Relaxed structures: V3Pd5

In V3Pd5, one V atom in 12 (next to 8 Pd and 4 V) was replaced by Ti or Nb. All runs used one cell of 32 atoms, in which the atoms and the lattice relaxed.

V3Pd5 (Cmmm), relaxed in r2SCAN+D3(BJ)-ATM:
{"group": "Cmmm", "cell": {"a": 7.68, "b": 7.797, "c": 3.748}, "sites": [["Pd", "2b", 0, 0.5, 0], ["Pd", "4e", 0.25, 0.25, 0], ["Pd", "4j", 0, 0.2421, 0.5], ["V", "2a", 0, 0, 0], ["V", "4h", 0.2418, 0, 0.5]]}

Ti substituting for V (next to 8 Pd and 4 V) in V3Pd5 (Cmmm), 1 in 12, relaxed in r2SCAN:
{"group": "Immm", "cell": {"a": 7.718, "b": 7.81, "c": 15.093}, "sites": [["Pd", "2b", 0, 0.5, 0.5], ["Pd", "2d", 0, 0.5, 0], ["Pd", "4j", 0, 0.5, 0.2493], ["Pd", "8k", 0.25, 0.25, 0.25], ["Pd", "8l", 0, 0.2416, 0.1254], ["Pd", "8l", 0, 0.2423, 0.3745], ["Pd", "8n", 0.2484, 0.2505, 0.5], ["Ti", "2a", 0, 0, 0], ["V", "2c", 0, 0, 0.5], ["V", "4i", 0, 0, 0.2494], ["V", "8m", 0.2414, 0, 0.3758], ["V", "8m", 0.2497, 0, 0.1292]]}

Ti substituting for V (next to 8 Pd and 4 V) in V3Pd5 (Cmmm), 1 in 12, relaxed in PBEsol:
{"group": "Immm", "cell": {"a": 7.656, "b": 7.746, "c": 15.051}, "sites": [["Pd", "2b", 0, 0.5, 0.5], ["Pd", "2d", 0, 0.5, 0], ["Pd", "4j", 0, 0.5, 0.2495], ["Pd", "8k", 0.25, 0.25, 0.25], ["Pd", "8l", 0, 0.2425, 0.1254], ["Pd", "8l", 0, 0.2425, 0.3745], ["Pd", "8n", 0.2484, 0.2502, 0.5], ["Ti", "2a", 0, 0, 0], ["V", "2c", 0, 0, 0.5], ["V", "4i", 0, 0, 0.2493], ["V", "8m", 0.2417, 0, 0.3757], ["V", "8m", 0.2493, 0, 0.1287]]}

Ti substituting for V (next to 8 Pd and 4 V) in V3Pd5 (Cmmm), 1 in 12, relaxed in r2SCAN+D3(BJ)-ATM:
{"group": "Immm", "cell": {"a": 7.695, "b": 7.796, "c": 15.055}, "sites": [["Pd", "2b", 0, 0.5, 0.5], ["Pd", "2d", 0, 0.5, 0], ["Pd", "4j", 0, 0.5, 0.2492], ["Pd", "8k", 0.25, 0.25, 0.25], ["Pd", "8l", 0, 0.242, 0.1254], ["Pd", "8l", 0, 0.2426, 0.3745], ["Pd", "8n", 0.2484, 0.2505, 0.5], ["Ti", "2a", 0, 0, 0], ["V", "2c", 0, 0, 0.5], ["V", "4i", 0, 0, 0.2495], ["V", "8m", 0.241, 0, 0.3757], ["V", "8m", 0.2493, 0, 0.1291]]}

Nb substituting for V (next to 8 Pd and 4 V) in V3Pd5 (Cmmm), 1 in 12, relaxed in r2SCAN:
{"group": "Immm", "cell": {"a": 7.721, "b": 7.843, "c": 15.089}, "sites": [["Nb", "2a", 0, 0, 0], ["Pd", "2b", 0, 0.5, 0.5], ["Pd", "2d", 0, 0.5, 0], ["Pd", "4j", 0, 0.5, 0.2521], ["Pd", "8k", 0.25, 0.25, 0.25], ["Pd", "8l", 0, 0.2398, 0.3746], ["Pd", "8l", 0, 0.248, 0.1265], ["Pd", "8n", 0.2478, 0.2457, 0.5], ["V", "2c", 0, 0, 0.5], ["V", "4i", 0, 0, 0.2472], ["V", "8m", 0.2426, 0, 0.3747], ["V", "8m", 0.2477, 0, 0.1274]]}

Nb substituting for V (next to 8 Pd and 4 V) in V3Pd5 (Cmmm), 1 in 12, relaxed in PBEsol:
{"group": "Immm", "cell": {"a": 7.657, "b": 7.778, "c": 15.048}, "sites": [["Nb", "2a", 0, 0, 0], ["Pd", "2b", 0, 0.5, 0.5], ["Pd", "2d", 0, 0.5, 0], ["Pd", "4j", 0, 0.5, 0.2517], ["Pd", "8k", 0.25, 0.25, 0.25], ["Pd", "8l", 0, 0.2408, 0.3746], ["Pd", "8l", 0, 0.2478, 0.1264], ["Pd", "8n", 0.2477, 0.2457, 0.5], ["V", "2c", 0, 0, 0.5], ["V", "4i", 0, 0, 0.2478], ["V", "8m", 0.2426, 0, 0.3747], ["V", "8m", 0.2474, 0, 0.1273]]}

Nb substituting for V (next to 8 Pd and 4 V) in V3Pd5 (Cmmm), 1 in 12, relaxed in r2SCAN+D3(BJ)-ATM:
{"group": "Immm", "cell": {"a": 7.699, "b": 7.825, "c": 15.057}, "sites": [["Nb", "2a", 0, 0, 0], ["Pd", "2b", 0, 0.5, 0.5], ["Pd", "2d", 0, 0.5, 0], ["Pd", "4j", 0, 0.5, 0.2521], ["Pd", "8k", 0.25, 0.25, 0.25], ["Pd", "8l", 0, 0.2401, 0.3746], ["Pd", "8l", 0, 0.2484, 0.1265], ["Pd", "8n", 0.2478, 0.2456, 0.5], ["V", "2c", 0, 0, 0.5], ["V", "4i", 0, 0, 0.2472], ["V", "8m", 0.2425, 0, 0.3747], ["V", "8m", 0.2476, 0, 0.1274]]}
